Relaxed structures: P63/mmc C(0001) on Fm-3m PbTe(100)

21 cells of C(0001) on 5 of PbTe(100), with [5-4-10] along [001]; the film is strained by +0.1% and −3.6% in the plane and −0.1% along its normal. The learned potential PET-MAD placed the film on the substrate, for up to three pairs of terminations. DFT then relaxed up to 6 Å on each side of the interface, with the rest of the substrate held and the rest of the film rigid, and the same atoms of each slab alone.

The interface (C168Pb35Te35), relaxed in r2SCAN+rVV10:
238
Lattice="4.6017 4.6017 0 -13.8051 9.2034 0 0 0 48" pbc="T T F"
Te -2.306 2.303 6.746
Te 2.296 2.303 6.746
Te -6.907 6.905 6.746
Te -2.306 6.905 6.746
Te -6.907 11.506 6.746
Pb -0.006 0.011 6.896
Pb -4.607 4.613 6.896
Pb -0.006 4.613 6.896
Pb -9.209 9.214 6.896
Pb -4.607 9.214 6.896
Pb -2.298 2.302 9.868
Pb 2.304 2.302 9.868
Pb -6.9 6.903 9.868
Pb -2.298 6.903 9.868
Pb -6.9 11.505 9.868
Te -4.602 4.597 9.967
Te 0 4.597 9.967
Te -9.204 9.199 9.967
Te -4.602 9.199 9.967
Te -9.204 13.801 9.967
Pb 0 0 13.261
Te -2.301 2.301 13.261
Te 2.301 2.301 13.261
Pb -4.602 4.602 13.261
Pb 0 4.602 13.261
Te -6.902 6.902 13.261
Te -2.301 6.902 13.261
Pb -9.203 9.203 13.261
Pb -4.602 9.203 13.261
Te -6.902 11.504 13.261
Te 0 0 16.515
Pb -2.301 2.301 16.515
Pb 2.301 2.301 16.515
Te -4.602 4.602 16.515
Te 0 4.602 16.515
Pb -6.902 6.902 16.515
Pb -2.301 6.902 16.515
Te -9.203 9.203 16.515
Te -4.602 9.203 16.515
Pb -6.902 11.504 16.515
Pb 0 0 19.768
Te -2.301 2.301 19.768
Te 2.301 2.301 19.768
Pb -4.602 4.602 19.768
Pb 0 4.602 19.768
Te -6.902 6.902 19.768
Te -2.301 6.902 19.768
Pb -9.203 9.203 19.768
Pb -4.602 9.203 19.768
Te -6.902 11.504 19.768
Te -13.778 9.205 23.049
Te -9.17 9.192 23.034
Te -4.573 4.593 23.101
Te 0.023 4.598 23.093
Te -4.567 9.189 23.092
Pb -11.479 11.503 23.082
Pb -6.875 11.498 23.07
Pb -2.277 2.295 23.191
Pb -6.876 6.898 23.18
Pb -2.276 6.897 23.208
Pb -9.189 9.209 26.106
Te -6.869 11.49 26.139
Pb -9.198 13.779 26.122
Pb -4.582 4.606 26.18
Pb 0.018 4.595 26.174
Pb -4.587 9.21 26.176
Te -11.46 11.507 26.162
Te -2.261 2.284 26.346
Te -6.872 6.896 26.33
Te -2.265 6.896 26.38
C -10.442 9.068 29.448
C -9.641 10.239 29.45
C -11.848 9.157 29.459
C -8.238 10.154 29.535
C -7.441 11.325 29.514
C -10.244 11.501 29.516
C -8.044 12.588 29.456
C -9.447 12.672 29.541
C -9.844 7.81 29.607
C -12.442 10.414 29.628
C 2.167 2.376 29.688
C -6.044 11.245 29.667
C 3.772 4.718 29.787
C -8.456 7.741 29.834
C -7.649 8.904 29.766
C -0.024 1.281 29.852
C 1.592 3.613 30
C -6.27 8.842 30.041
C -5.465 10.007 29.972
C 2.395 4.778 30.069
C -0.591 2.507 30.224
C -7.888 6.513 30.199
C 0.218 3.668 30.306
C -4.092 9.952 30.276
C -5.707 7.621 30.43
C -1.961 2.561 30.538
C 1.834 5.999 30.459
C -6.516 6.46 30.509
C -3.524 8.726 30.645
C -0.347 4.895 30.675
C 0.456 6.061 30.741
C -4.329 7.56 30.714
C -5.941 5.224 30.835
C -2.539 3.798 30.854
C -1.735 4.965 30.898
C -2.139 8.656 30.883
C -3.938 3.88 30.993
C -4.543 5.144 30.986
C -2.337 6.225 31.018
C -3.74 6.312 30.956
C -0.135 7.311 30.968
C -1.54 7.397 31.014
C -12.753 8.546 32.894
C -11.348 8.463 32.859
C -9.146 9.544 32.93
C -10.548 9.633 32.855
C -8.345 10.713 32.898
C -8.949 11.977 32.872
C -10.752 7.205 33.019
C -11.15 10.892 32.967
C -10.347 12.059 33.011
C 0.463 0.592 33.127
C -6.951 10.639 33.08
C 1.268 1.755 33.191
C -8.563 8.301 33.205
C 2.883 4.091 33.333
C -9.37 7.138 33.276
C -0.912 0.652 33.411
C -6.384 9.409 33.432
C -7.191 8.247 33.506
C 0.704 2.981 33.561
C 1.512 4.143 33.64
C -8.807 5.914 33.655
C -5.011 9.352 33.733
C -1.477 1.875 33.789
C -0.669 3.037 33.86
C -7.43 5.858 33.936
C -6.624 7.021 33.871
C -2.858 1.937 34.049
C 0.943 5.372 33.99
C -1.249 4.278 34.15
C -5.239 6.954 34.112
C -4.436 8.119 34.059
C -6.848 4.615 34.203
C -0.446 5.442 34.194
C -3.043 8.047 34.242
C -3.446 3.188 34.264
C -4.847 3.269 34.342
C -2.646 4.354 34.289
C -5.448 4.533 34.32
C -3.245 5.617 34.348
C -4.647 5.701 34.3
C -1.042 6.7 34.331
C -2.445 6.786 34.346
C 0.523 0.637 37.419
C -0.059 1.887 37.42
C -1.449 1.952 37.419
C 0.743 3.047 37.419
C 2.132 2.983 37.42
C -2.032 3.202 37.42
C -3.421 3.267 37.419
C 2.934 4.143 37.419
C 0.16 4.298 37.42
C -1.23 4.362 37.419
C -4.004 4.517 37.42
C -5.393 4.581 37.419
C 2.351 5.394 37.42
C 0.962 5.458 37.419
C -1.812 5.613 37.42
C -3.202 5.677 37.419
C -5.976 5.832 37.42
C -7.365 5.896 37.419
C 0.379 6.708 37.42
C -1.011 6.773 37.419
C -3.785 6.927 37.42
C -5.174 6.992 37.419
C -7.948 7.146 37.42
C -9.337 7.211 37.419
C -1.593 8.023 37.42
C -2.983 8.087 37.419
C -5.757 8.242 37.42
C -7.146 8.306 37.419
C -11.31 8.526 37.419
C -9.92 8.461 37.42
C -3.565 9.338 37.42
C -4.955 9.402 37.419
C -9.118 9.621 37.419
C -7.729 9.557 37.42
C -11.892 9.776 37.42
C -6.927 10.717 37.419
C -5.538 10.653 37.42
C -11.09 10.936 37.419
C -9.701 10.872 37.42
C -8.899 12.032 37.419
C -7.51 11.967 37.42
C -9.482 13.282 37.42
C -0.882 0.636 40.975
C 0.508 0.572 40.976
C 1.31 1.732 40.975
C -1.464 1.886 40.976
C -2.854 1.951 40.975
C -0.662 3.046 40.975
C 0.727 2.982 40.976
C -3.437 3.201 40.976
C -4.826 3.265 40.975
C 1.529 4.142 40.975
C 2.918 4.078 40.976
C -1.245 4.297 40.976
C -2.635 4.361 40.975
C -5.409 4.516 40.976
C -6.798 4.58 40.975
C 0.946 5.392 40.976
C -0.443 5.457 40.975
C -3.217 5.612 40.976
C -4.607 5.676 40.975
C -7.381 5.831 40.976
C -8.77 5.895 40.975
C -1.026 6.707 40.976
C -2.415 6.772 40.975
C -5.19 6.926 40.976
C -6.579 6.991 40.975
C -9.353 7.145 40.976
C -10.742 7.21 40.975
C -2.998 8.022 40.976
C -4.388 8.086 40.975
C -7.162 8.241 40.976
C -8.551 8.306 40.975
C -12.714 8.525 40.975
C -11.325 8.46 40.976
C -4.97 9.337 40.976
C -6.36 9.401 40.975
C -10.523 9.62 40.975
C -9.134 9.556 40.976
C -8.332 10.716 40.975
C -6.943 10.651 40.976
C -11.106 10.87 40.976
C -10.304 12.031 40.975
C -8.915 11.966 40.976

The strained slab of P63/mmc C(0001) alone (C168), relaxed in r2SCAN+rVV10:
168
Lattice="4.6017 4.6017 0 -13.8051 9.2034 0 0 0 25.6" pbc="T T F"
C -11.927 9.233 7.019
C -10.328 11.585 7.034
C -8.122 12.665 7.026
C 1.275 1.297 7.118
C -10.521 9.146 7.094
C -9.723 10.315 7.065
C -9.529 12.754 7.057
C 2.075 2.465 7.161
C -8.323 10.235 7.228
C -7.521 11.403 7.175
C -0.117 1.37 7.334
C 3.681 4.807 7.27
C -9.931 7.896 7.348
C -6.132 11.332 7.418
C 1.494 3.707 7.472
C 2.3 4.868 7.549
C -8.553 7.834 7.646
C -7.746 8.997 7.564
C -0.686 2.599 7.712
C 0.122 3.761 7.795
C -5.567 10.105 7.808
C -6.375 8.944 7.892
C -2.055 2.649 8.049
C 1.739 6.088 7.964
C -7.992 6.614 8.062
C -4.197 10.054 8.143
C -0.439 4.981 8.21
C 0.367 6.145 8.287
C -5.812 7.721 8.296
C -2.623 3.879 8.428
C -6.616 6.557 8.37
C -1.82 5.045 8.491
C -3.625 8.819 8.498
C -4.017 3.955 8.64
C -6.029 5.309 8.643
C -0.215 7.387 8.597
C -4.427 7.653 8.553
C -4.623 5.222 8.729
C -2.417 6.302 8.699
C -3.826 6.393 8.718
C -1.619 7.473 8.719
C -2.227 8.742 8.677
C -12.737 8.543 10.485
C -10.532 9.623 10.525
C -11.139 10.887 10.506
C -8.931 11.972 10.493
C -10.338 12.059 10.529
C 0.463 0.6 10.613
C -11.331 8.452 10.557
C 1.267 1.766 10.67
C -9.137 9.55 10.712
C -8.331 10.714 10.66
C 2.876 4.105 10.779
C -10.747 7.209 10.843
C -0.923 0.671 10.852
C -6.95 10.647 10.926
C 0.693 2.999 11.011
C 1.502 4.161 11.089
C -8.566 8.319 11.075
C -9.375 7.157 11.158
C -1.484 1.892 11.251
C -0.677 3.054 11.337
C -6.391 9.427 11.333
C -7.199 8.264 11.414
C 0.941 5.381 11.499
C -2.855 1.945 11.577
C -8.813 5.938 11.564
C -5.018 9.374 11.648
C -1.244 4.281 11.715
C -0.439 5.446 11.783
C -7.432 5.867 11.834
C -6.629 7.034 11.776
C -3.432 3.181 11.906
C -2.632 4.35 11.95
C -1.026 6.696 12.029
C -5.238 6.961 11.988
C -4.436 8.132 11.951
C -4.829 3.265 12.066
C -5.436 4.528 12.114
C -6.841 4.617 12.053
C -3.23 5.609 12.103
C -4.637 5.7 12.11
C -2.43 6.78 12.115
C -3.034 8.046 12.08
C 0.513 0.71 15.261
C -1.459 2.025 15.261
C -0.07 1.961 15.262
C 0.732 3.121 15.261
C 2.121 3.056 15.262
C -3.432 3.34 15.261
C -2.042 3.276 15.262
C 2.923 4.216 15.261
C -1.24 4.436 15.261
C 0.149 4.371 15.262
C -4.014 4.59 15.262
C -5.404 4.655 15.261
C 0.951 5.531 15.261
C 2.34 5.467 15.262
C -1.823 5.686 15.262
C -3.212 5.75 15.261
C -5.987 5.905 15.262
C -7.376 5.969 15.261
C -1.021 6.846 15.261
C 0.368 6.782 15.262
C -3.795 7.001 15.262
C -5.185 7.065 15.261
C -7.959 7.22 15.262
C -9.348 7.284 15.261
C -1.604 8.096 15.262
C -2.993 8.161 15.261
C -5.767 8.316 15.262
C -7.157 8.38 15.261
C -9.931 8.535 15.262
C -11.32 8.599 15.261
C -3.576 9.411 15.262
C -4.966 9.476 15.261
C -7.74 9.63 15.262
C -9.129 9.695 15.261
C -11.903 9.849 15.262
C -5.548 10.726 15.262
C -6.938 10.79 15.261
C -9.712 10.945 15.262
C -11.101 11.009 15.261
C -7.52 12.041 15.262
C -8.91 12.105 15.261
C -9.493 13.355 15.262
C 0.497 0.645 18.818
C -0.892 0.709 18.817
C 1.299 1.805 18.817
C -2.864 2.024 18.817
C -1.475 1.96 18.818
C -0.673 3.12 18.817
C 0.716 3.055 18.818
C -4.837 3.339 18.817
C -3.447 3.275 18.818
C 1.518 4.215 18.817
C 2.907 4.151 18.818
C -2.645 4.435 18.817
C -1.256 4.37 18.818
C -5.419 4.589 18.818
C -6.809 4.654 18.817
C -0.454 5.53 18.817
C 0.935 5.466 18.818
C -4.617 5.749 18.817
C -3.228 5.685 18.818
C -7.392 5.904 18.818
C -8.781 5.968 18.817
C -2.426 6.845 18.817
C -1.037 6.78 18.818
C -5.2 7 18.818
C -6.59 7.064 18.817
C -9.364 7.219 18.818
C -10.753 7.283 18.817
C -3.009 8.095 18.818
C -4.398 8.16 18.817
C -7.172 8.314 18.818
C -8.562 8.379 18.817
C -11.336 8.534 18.818
C -12.725 8.598 18.817
C -4.981 9.41 18.818
C -6.37 9.475 18.817
C -9.145 9.629 18.818
C -10.534 9.694 18.817
C -6.953 10.725 18.818
C -8.343 10.789 18.817
C -11.117 10.944 18.818
C -8.925 12.04 18.818
C -10.315 12.104 18.817
